Relaxed point defects in Sr4Bi2O (I4mm)

Each is one defect in a periodic cell, named by the atoms that it adds and removes. Nearby atoms may have rearranged, and its site needn't be the most stable one. Unless it was free, the lattice is the bulk crystal's, which may come from another functional.

Sn in place of one Bi atom (Bi15O8SnSr32, atomic moments summing to 0.5 μB), loosely relaxed in r2SCAN+rVV10:
56
Lattice="-9.9889 0 0 0 -9.9889 0 -4.9945 -4.9945 17.528" pbc="T T T"
Bi -7.485 -7.484 0.44
Bi -2.495 -7.492 0.447
Bi -7.479 -2.503 0.427
Bi -2.502 -2.498 0.435
O -9.984 -9.989 2.708
O -4.991 -9.985 2.697
O -9.986 -4.992 2.704
O -4.991 -4.991 2.671
Sr -7.488 -4.992 2.85
Sr -4.99 -2.493 2.85
Sr -7.487 -9.987 2.858
Sr -2.494 -9.988 2.862
Sr -9.987 -7.489 2.861
Sr -4.99 -7.486 2.857
Sr -2.496 -4.992 2.853
Sr -9.987 -2.496 2.854
Bi -7.488 -7.485 5.304
Bi -2.497 -7.486 5.307
Bi -7.486 -2.499 5.303
Bi -2.498 -2.498 5.306
Sr -9.989 -9.984 5.874
Sr -4.992 -9.983 5.872
Sr -9.989 -4.991 5.882
Sr -4.989 -4.994 5.9
Sr -7.492 -12.488 8.781
Sr -2.506 -12.488 8.778
Sr -7.491 -7.47 8.781
Sr -2.507 -7.471 8.777
Bi -5.001 -9.977 9.21
Bi -9.993 -4.983 9.202
Bi -4.999 -4.986 9.213
Bi -9.991 -9.98 9.26
O -12.495 -12.477 11.444
O -12.496 -7.472 11.443
O -7.496 -12.474 11.459
O -7.49 -7.475 11.463
Sr -9.995 -12.504 11.629
Sr -4.999 -12.483 11.631
Sr -12.513 -9.974 11.628
Sr -7.47 -9.974 11.632
Sr -9.994 -7.454 11.626
Sr -4.997 -7.471 11.624
Sr -12.495 -4.981 11.622
Sr -7.492 -4.98 11.629
Sn -9.99 -9.981 13.997
Bi -4.992 -9.979 14.067
Bi -9.99 -4.991 14.072
Bi -4.993 -4.99 14.068
Sr -12.488 -12.49 14.627
Sr -7.495 -12.478 14.646
Sr -12.493 -7.475 14.612
Sr -7.484 -7.481 14.625
Sr -9.972 -9.998 17.522
Sr -4.992 -9.983 17.518
Sr -9.986 -4.996 17.51
Sr -4.993 -4.993 17.497

Cs in place of one Sr atom (Bi16CsO8Sr31, charge -1), loosely relaxed in r2SCAN+rVV10:
56
Lattice="-9.9889 0 0 0 -9.9889 0 -4.9945 -4.9945 17.528" pbc="T T T"
Sr -0.016 -4.997 0
Sr -4.999 -0.013 -0.002
Bi -7.515 -7.512 0.427
Bi -2.497 -7.511 0.419
Bi -7.514 -2.493 0.419
Bi -2.495 -2.492 0.402
O -10.001 -9.998 2.528
O -5.001 -4.999 2.536
O -5.007 -9.994 2.681
O -9.996 -5.005 2.68
Sr -5.001 -7.478 2.82
Sr -7.48 -5 2.82
Sr -2.523 -5.002 2.818
Sr -5.003 -2.521 2.818
Sr -7.514 -10 2.877
Sr -2.497 -9.996 2.873
Sr -10.002 -7.512 2.876
Sr -9.998 -2.496 2.872
Bi -7.399 -7.401 5.244
Bi -2.6 -7.404 5.27
Bi -7.4 -2.605 5.27
Bi -2.601 -2.602 5.262
Sr -4.999 -10 5.826
Sr -9.997 -5.002 5.828
Cs -9.998 -10.002 5.881
Sr -5.003 -5.005 5.896
Sr -7.516 -7.508 8.672
Sr -2.497 -7.506 8.743
Sr -7.512 -2.494 8.745
Sr -2.494 -2.49 8.731
Bi -5.012 -9.985 9.209
Bi -9.992 -5.007 9.208
Bi -5.015 -5.011 9.243
Bi -9.989 -9.982 9.392
O -12.499 -12.495 11.488
O -7.495 -12.495 11.496
O -12.5 -7.491 11.506
Sr -9.998 -12.491 11.643
Sr -5.002 -12.49 11.621
Sr -12.494 -9.994 11.646
Sr -5.001 -7.499 11.633
Sr -12.493 -4.997 11.621
Sr -7.503 -4.996 11.632
Sr -7.5 -9.994 11.659
Sr -9.999 -7.495 11.66
O -7.494 -7.49 11.697
Bi -4.994 -4.992 14.047
Bi -10.004 -10.005 14.086
Bi -4.995 -10.004 14.074
Bi -10.002 -4.993 14.075
Sr -12.492 -12.493 14.636
Sr -7.497 -12.495 14.641
Sr -12.494 -7.498 14.637
Sr -7.498 -7.499 14.571
Sr -9.995 -9.993 17.498
Sr -5.005 -5.001 17.491

Cs in place of one Sr atom (Bi16CsO8Sr31, charge +1), relaxed in r2SCAN+rVV10:
56
Lattice="-9.9889 0 0 0 -9.9889 0 -4.9945 -4.9945 17.528" pbc="T T T"
Bi -7.529 -6.656 0.433
Bi -2.639 -7.33 0.508
Bi -7.544 -2.788 0.535
Bi -2.576 -2.419 0.573
O -6.836 -8.714 1.149
Sr -5.236 -7.516 2.78
Sr -9.973 -7.603 2.889
Sr -10.065 -2.241 2.887
Sr -7.462 -10.041 2.992
Sr -2.574 -9.853 2.954
Sr -2.735 -5.011 2.992
Sr -4.971 -2.427 3.034
O -10.006 -9.914 3.231
Sr -7.343 -4.836 3.152
O -4.986 -9.977 3.323
O -5.021 -4.941 3.34
Bi -7.611 -7.399 5.343
Bi -2.438 -7.386 5.35
Bi -2.423 -2.503 5.332
Bi -7.602 -2.459 5.406
Sr -5.002 -9.858 5.832
Sr -10.027 -9.904 5.881
Sr -4.991 -5.01 5.905
Sr -10.044 -4.945 6.173
Sr -7.541 -12.353 8.69
Sr -2.579 -12.363 8.653
Sr -7.563 -7.401 8.807
Sr -2.561 -7.392 8.804
Bi -10.06 -9.917 9.224
Bi -5.066 -9.914 9.198
Bi -5.063 -4.833 9.21
Bi -10.068 -4.827 9.349
O -12.555 -7.377 11.436
O -7.573 -7.369 11.433
Sr -5.073 -12.375 11.646
Sr -12.555 -9.86 11.605
Sr -7.573 -9.863 11.638
Sr -10.064 -7.373 11.631
Sr -5.069 -7.363 11.574
Sr -7.558 -4.877 11.633
Sr -10.062 -12.354 11.69
Sr -12.575 -4.879 11.655
O -7.57 -12.368 11.865
O -12.561 -12.349 11.868
Bi -10.045 -9.81 14.028
Bi -5.081 -9.814 13.987
Bi -5.074 -4.93 13.954
Bi -10.109 -4.906 14.117
Sr -12.57 -12.32 14.431
Sr -7.566 -12.429 14.484
Sr -12.58 -7.411 14.658
Sr -7.544 -7.273 14.654
Sr -5.354 -9.83 17.189
Sr -9.846 -9.766 17.287
Sr -10.156 -14.878 17.444
Cs -14.682 -14.7 17.438

Cs in place of one Sr atom (Bi16CsO8Sr31, atomic moments summing to 0.7 μB), relaxed in r2SCAN+rVV10:
56
Lattice="-9.9889 0 0 0 -9.9889 0 -4.9945 -4.9945 17.528" pbc="T T T"
Sr -0.002 -0.038 -0.002
Bi -7.406 -7.507 0.369
Bi -2.611 -7.505 0.362
Bi -7.457 -2.509 0.424
Bi -2.528 -2.509 0.422
O -9.981 -10.184 2.481
O -9.981 -4.822 2.476
O -4.988 -10.001 2.725
O -4.989 -5.003 2.716
Sr -7.524 -9.97 2.822
Sr -2.459 -9.969 2.817
Sr -7.525 -5.034 2.823
Sr -2.455 -5.037 2.813
Sr -4.993 -7.5 2.874
Sr -9.99 -2.508 2.876
Sr -4.99 -2.508 2.857
Cs -9.991 -7.503 2.978
Bi -7.507 -2.506 5.307
Bi -2.475 -2.507 5.31
Bi -7.356 -7.501 5.422
Bi -2.595 -7.497 5.417
Sr -4.991 -10.019 5.85
Sr -9.982 -9.991 5.947
Sr -9.977 -5.009 5.948
Sr -4.998 -4.985 5.859
Sr -7.467 -7.499 8.79
Sr -2.517 -7.499 8.803
Sr -7.484 -2.503 8.769
Sr -2.508 -2.503 8.77
Bi -9.99 -9.997 9.233
Bi -4.995 -10.002 9.22
Bi -9.99 -4.999 9.236
Bi -4.994 -4.995 9.222
O -12.491 -12.492 11.5
O -7.498 -12.492 11.48
O -12.492 -7.497 11.476
O -7.495 -7.497 11.488
Sr -9.994 -12.492 11.625
Sr -5.001 -12.492 11.634
Sr -12.494 -9.993 11.631
Sr -7.495 -9.995 11.632
Sr -9.993 -7.498 11.628
Sr -4.999 -7.498 11.64
Sr -12.494 -5 11.632
Sr -7.495 -5 11.633
Bi -10.001 -9.99 14.053
Bi -5.004 -9.992 14.061
Bi -10.004 -5.004 14.053
Bi -5.004 -5.004 14.058
Sr -12.493 -12.49 14.592
Sr -7.513 -12.492 14.61
Sr -12.489 -7.496 14.636
Sr -7.504 -7.497 14.63
Sr -9.985 -9.978 17.515
Sr -4.998 -9.971 17.524
Sr -9.98 -5.027 17.512

Ge in place of one Bi atom (Bi15GeO8Sr32, charge -1), loosely relaxed in r2SCAN+rVV10:
56
Lattice="-9.9889 0 0 0 -9.9889 0 -4.9945 -4.9945 17.528" pbc="T T T"
Bi -7.488 -7.487 0.439
Bi -2.504 -7.488 0.439
Bi -7.49 -2.499 0.439
Bi -2.504 -2.498 0.438
O -9.99 -9.987 2.545
O -4.996 -9.987 2.69
O -9.989 -4.993 2.69
O -4.995 -4.993 2.674
Sr -7.513 -9.989 2.865
Sr -2.479 -9.988 2.864
Sr -9.992 -7.51 2.865
Sr -4.995 -7.491 2.859
Sr -7.494 -4.993 2.859
Sr -2.496 -4.994 2.857
Sr -9.991 -2.476 2.865
Sr -4.996 -2.494 2.858
Bi -7.491 -7.494 5.302
Bi -2.494 -7.499 5.3
Bi -7.495 -2.495 5.3
Bi -2.49 -2.492 5.304
Sr -4.991 -9.991 5.877
Sr -9.988 -4.995 5.874
Sr -4.993 -4.997 5.928
Sr -9.992 -9.994 6.217
Sr -12.406 -12.397 8.788
Sr -7.578 -12.397 8.793
Sr -12.405 -7.579 8.79
Sr -7.577 -7.577 8.792
Bi -4.997 -9.985 9.198
Bi -9.991 -4.994 9.2
Bi -4.998 -4.995 9.206
Ge -9.99 -9.986 9.341
O -12.49 -12.485 11.496
O -7.492 -12.485 11.513
O -12.49 -7.486 11.502
O -7.492 -7.487 11.515
Sr -4.995 -12.474 11.592
Sr -9.991 -12.428 11.57
Sr -12.433 -9.987 11.568
Sr -7.549 -9.986 11.567
Sr -9.991 -7.546 11.571
Sr -4.996 -7.501 11.59
Sr -12.479 -4.991 11.594
Sr -7.503 -4.992 11.594
Bi -4.995 -4.996 14.047
Bi -9.989 -9.99 14.099
Bi -4.995 -9.989 14.052
Bi -9.99 -4.994 14.051
Sr -12.479 -12.483 14.603
Sr -7.498 -12.482 14.599
Sr -12.479 -7.497 14.599
Sr -7.498 -7.496 14.602
Sr -9.988 -9.987 17.514
Sr -5 -9.987 17.505
Sr -9.989 -4.994 17.504
Sr -4.999 -4.994 17.484

Ge in place of one Bi atom (Bi15GeO8Sr32, charge +1, atomic moments summing to 0.9 μB), relaxed in r2SCAN+rVV10:
56
Lattice="-9.9889 0 0 0 -9.9889 0 -4.9945 -4.9945 17.528" pbc="T T T"
Sr -4.999 -4.99 0.02
Sr -0.003 -4.99 0.012
Sr -4.999 -0.002 0.01
Bi -7.488 -7.481 0.458
Bi -2.511 -7.48 0.452
Bi -7.487 -2.504 0.452
Bi -2.511 -2.503 0.457
O -9.994 -9.983 2.603
O -4.999 -9.984 2.725
O -9.994 -4.99 2.727
O -5.001 -4.988 2.754
Sr -7.511 -9.986 2.862
Sr -2.487 -9.984 2.86
Sr -9.996 -7.501 2.863
Sr -4.999 -7.491 2.871
Sr -7.502 -4.989 2.87
Sr -2.499 -4.99 2.868
Sr -9.993 -2.476 2.859
Sr -5.001 -2.487 2.869
Bi -7.517 -7.506 5.321
Bi -2.491 -7.497 5.304
Bi -7.518 -2.473 5.321
Bi -2.481 -2.475 5.323
Sr -5 -9.984 5.841
Sr -9.994 -4.991 5.845
Sr -5 -4.989 5.851
Sr -10.007 -9.971 6.013
Sr -2.501 -7.487 8.752
Sr -7.443 -7.442 8.757
Sr -7.478 -2.511 8.768
Sr -2.547 -2.549 8.76
Bi -4.998 -9.994 9.193
Bi -9.983 -4.992 9.191
Bi -4.993 -4.997 9.195
Ge -9.98 -9.999 9.331
O -12.46 -12.466 11.389
O -12.488 -7.487 11.433
O -7.508 -7.516 11.389
O -7.474 -12.503 11.461
Sr -9.969 -12.499 11.614
Sr -4.982 -12.497 11.616
Sr -12.494 -9.976 11.613
Sr -7.479 -10.007 11.614
Sr -9.999 -7.483 11.611
Sr -4.997 -7.489 11.608
Sr -12.489 -4.989 11.607
Sr -7.481 -5.006 11.616
Bi -9.992 -9.987 14.018
Bi -4.987 -9.989 14.04
Bi -9.989 -5.002 14.04
Bi -4.989 -5.001 14.041
Sr -7.472 -12.505 14.635
Sr -12.498 -12.502 14.664
Sr -12.502 -7.475 14.652
Sr -7.475 -7.479 14.663
Sr -4.998 -4.996 17.518

Ge in place of one Bi atom (Bi15GeO8Sr32, atomic moments summing to 0.5 μB), relaxed in r2SCAN+rVV10:
56
Lattice="-9.9889 0 0 0 -9.9889 0 -4.9945 -4.9945 17.528" pbc="T T T"
Bi -7.484 -7.48 0.428
Bi -2.509 -7.479 0.426
Bi -7.484 -2.504 0.431
Bi -2.509 -2.505 0.426
O -9.992 -9.985 2.56
O -4.997 -9.986 2.701
O -9.991 -4.992 2.702
O -4.999 -4.99 2.699
Sr -2.482 -9.986 2.846
Sr -9.992 -7.507 2.847
Sr -7.513 -9.986 2.852
Sr -4.997 -7.493 2.852
Sr -7.499 -4.991 2.857
Sr -2.496 -4.991 2.852
Sr -9.992 -2.476 2.851
Sr -4.997 -2.49 2.855
Bi -7.508 -7.507 5.321
Bi -2.488 -7.5 5.312
Bi -7.515 -2.474 5.328
Bi -2.482 -2.479 5.321
Sr -4.998 -9.988 5.869
Sr -9.988 -4.99 5.868
Sr -4.998 -4.989 5.894
Sr -10.008 -9.97 6.163
Sr -12.46 -12.452 8.783
Sr -7.519 -12.458 8.791
Sr -12.454 -7.525 8.765
Sr -7.526 -7.52 8.783
Bi -5.003 -9.99 9.193
Bi -9.987 -4.988 9.193
Bi -4.997 -4.994 9.211
Ge -9.988 -9.989 9.368
O -12.487 -12.491 11.486
O -7.487 -12.492 11.502
O -12.482 -7.497 11.471
O -7.489 -7.492 11.496
Sr -9.987 -12.486 11.591
Sr -4.993 -12.489 11.624
Sr -12.485 -9.993 11.583
Sr -7.493 -9.992 11.592
Sr -9.986 -7.494 11.583
Sr -4.991 -7.495 11.614
Sr -12.484 -4.998 11.613
Sr -7.49 -4.996 11.625
Bi -9.992 -9.988 14.012
Bi -4.987 -9.99 14.054
Bi -9.99 -5.002 14.053
Bi -4.99 -4.999 14.055
Sr -12.487 -12.492 14.604
Sr -7.485 -12.493 14.6
Sr -12.488 -7.49 14.611
Sr -7.486 -7.491 14.601
Sr -9.99 -9.987 17.52
Sr -4.996 -9.987 17.52
Sr -9.99 -4.993 17.52
Sr -4.997 -4.992 17.507

As in place of one O atom (AsBi16O7Sr32, charge -1), loosely relaxed in r2SCAN+rVV10:
56
Lattice="-9.9889 0 0 0 -9.9889 0 -4.9945 -4.9945 17.528" pbc="T T T"
Bi -7.478 -7.477 0.411
Bi -2.508 -7.48 0.419
Bi -7.481 -2.506 0.419
Bi -2.512 -2.509 0.41
O -4.994 -9.988 2.454
O -9.988 -4.993 2.457
O -4.993 -4.993 2.591
As -9.987 -9.988 2.837
Sr -4.995 -7.448 2.78
Sr -7.448 -4.994 2.779
Sr -2.539 -4.993 2.78
Sr -4.995 -2.539 2.78
Sr -7.258 -9.987 2.958
Sr -2.729 -9.988 2.952
Sr -9.988 -7.259 2.954
Sr -9.989 -2.728 2.956
Bi -7.429 -7.434 5.359
Bi -2.557 -7.432 5.352
Bi -7.429 -2.559 5.354
Bi -2.554 -2.559 5.36
Sr -9.984 -9.992 5.883
Sr -4.991 -9.992 6.013
Sr -9.984 -4.998 6.02
Sr -4.993 -4.996 5.952
Sr -7.491 -7.485 8.78
Sr -2.505 -7.484 8.781
Sr -7.489 -2.509 8.781
Sr -2.504 -2.507 8.779
Bi -9.992 -9.99 9.235
Bi -4.997 -9.989 9.264
Bi -9.992 -4.997 9.262
Bi -4.998 -4.996 9.255
O -12.488 -12.489 11.469
O -7.494 -12.489 11.462
O -12.488 -7.495 11.463
O -7.494 -7.495 11.472
Sr -9.991 -12.487 11.633
Sr -4.996 -12.494 11.645
Sr -12.484 -9.991 11.637
Sr -7.497 -9.992 11.637
Sr -9.991 -7.496 11.635
Sr -4.996 -7.488 11.645
Sr -12.493 -4.997 11.641
Sr -7.489 -4.997 11.643
Bi -9.989 -9.993 14.038
Bi -4.994 -9.992 14.046
Bi -9.99 -4.998 14.047
Bi -4.993 -4.998 14.048
Sr -12.485 -12.49 14.656
Sr -7.49 -12.488 14.663
Sr -12.486 -7.495 14.665
Sr -7.489 -7.495 14.656
Sr -4.996 -4.993 17.43
Sr -9.989 -9.987 17.45
Sr -4.996 -9.986 17.475
Sr -9.988 -4.994 17.473

As in place of one O atom (AsBi16O7Sr32, charge +1), loosely relaxed in r2SCAN+rVV10:
56
Lattice="-9.9889 0 0 0 -9.9889 0 -4.9945 -4.9945 17.528" pbc="T T T"
Bi -2.62 -7.457 0.393
Bi -7.456 -2.623 0.394
Bi -2.521 -2.521 0.38
Bi -7.864 -7.871 0.69
As -9.663 -9.666 2.175
O -4.883 -10.001 2.563
O -4.999 -5.002 2.575
O -9.999 -4.886 2.564
Sr -2.549 -9.916 2.799
Sr -4.972 -7.452 2.822
Sr -7.449 -4.975 2.82
Sr -2.531 -4.939 2.81
Sr -9.914 -2.553 2.799
Sr -4.937 -2.533 2.811
Sr -7.114 -10.054 3.254
Sr -10.053 -7.117 3.254
Bi -2.435 -2.441 5.279
Bi -7.402 -7.411 5.395
Bi -2.543 -7.43 5.378
Bi -7.42 -2.552 5.378
Sr -9.94 -9.95 5.952
Sr -4.968 -4.977 5.968
Sr -4.84 -9.966 6.066
Sr -9.957 -4.843 6.071
Sr -12.492 -12.49 8.801
Sr -7.491 -12.488 8.818
Sr -12.489 -7.485 8.817
Sr -7.496 -7.488 8.78
Bi -9.993 -9.985 9.241
Bi -5.012 -5.005 9.241
Bi -5.014 -9.983 9.281
Bi -9.991 -5.01 9.28
O -12.499 -12.496 11.444
O -7.512 -12.493 11.497
O -12.496 -7.51 11.499
Sr -10.012 -12.495 11.648
Sr -5.004 -12.487 11.617
Sr -5.001 -7.513 11.642
Sr -12.488 -5.002 11.616
Sr -7.517 -4.998 11.641
Sr -12.498 -10.011 11.652
Sr -7.513 -10.011 11.653
Sr -10.014 -7.51 11.655
O -7.513 -7.51 11.659
Bi -4.989 -4.988 13.885
Bi -10.039 -10.042 14.073
Bi -4.997 -10.024 14.088
Bi -10.027 -4.995 14.09
Sr -7.555 -7.557 14.482
Sr -7.54 -12.476 14.608
Sr -12.477 -7.54 14.608
Sr -12.542 -12.542 14.674
Sr -5.251 -5.243 17.014
Sr -5.062 -10.02 17.504
Sr -9.901 -9.9 17.455
Sr -10.019 -5.063 17.503

As in place of one O atom (AsBi16O7Sr32, atomic moments summing to 0.6 μB), relaxed in r2SCAN+rVV10:
56
Lattice="-9.9889 0 0 0 -9.9889 0 -4.9945 -4.9945 17.528" pbc="T T T"
Bi -7.477 -2.581 0.419
Bi -2.483 -2.548 0.428
Bi -7.518 -7.361 0.463
Bi -2.516 -7.332 0.451
O -4.993 -9.956 2.395
Sr -4.999 -7.404 2.825
Sr -10.008 -7.196 2.833
Sr -9.971 -2.715 2.831
Sr -4.991 -2.513 2.835
As -9.99 -9.949 2.876
Sr -7.236 -9.981 2.965
Sr -2.749 -9.939 2.966
Sr -7.448 -4.953 3.008
Sr -2.542 -4.95 3.011
O -4.996 -4.956 3.139
O -9.99 -4.955 3.421
Bi -7.437 -7.509 5.324
Bi -2.582 -7.481 5.335
Bi -7.412 -2.451 5.382
Bi -2.553 -2.417 5.37
Sr -4.992 -4.949 5.826
Sr -9.99 -9.982 5.914
Sr -9.99 -4.935 5.877
Sr -4.992 -9.976 6.096
Sr -7.5 -7.436 8.646
Sr -2.495 -7.434 8.64
Sr -12.483 -12.461 8.802
Sr -7.498 -12.466 8.797
Bi -9.991 -5.002 9.243
Bi -4.994 -5 9.236
Bi -9.99 -9.897 9.255
Bi -4.993 -9.898 9.311
O -12.484 -12.451 11.46
O -7.493 -12.452 11.457
Sr -9.987 -12.454 11.615
Sr -4.995 -12.462 11.623
Sr -7.501 -9.951 11.646
Sr -12.476 -9.948 11.651
Sr -9.99 -7.449 11.687
Sr -4.993 -7.44 11.698
Sr -12.484 -4.96 11.662
Sr -7.492 -4.958 11.661
O -12.483 -7.452 11.913
O -7.493 -7.452 11.907
Bi -9.986 -10.001 14.046
Bi -4.993 -10.004 14.002
Bi -9.986 -4.911 14.079
Bi -4.99 -4.908 14.067
Sr -12.475 -7.442 14.514
Sr -7.498 -7.444 14.506
Sr -12.476 -12.465 14.645
Sr -7.5 -12.463 14.65
Sr -4.996 -9.937 17.222
Sr -9.991 -9.939 17.341
Sr -5.003 -4.969 17.397
Sr -9.992 -14.961 17.464
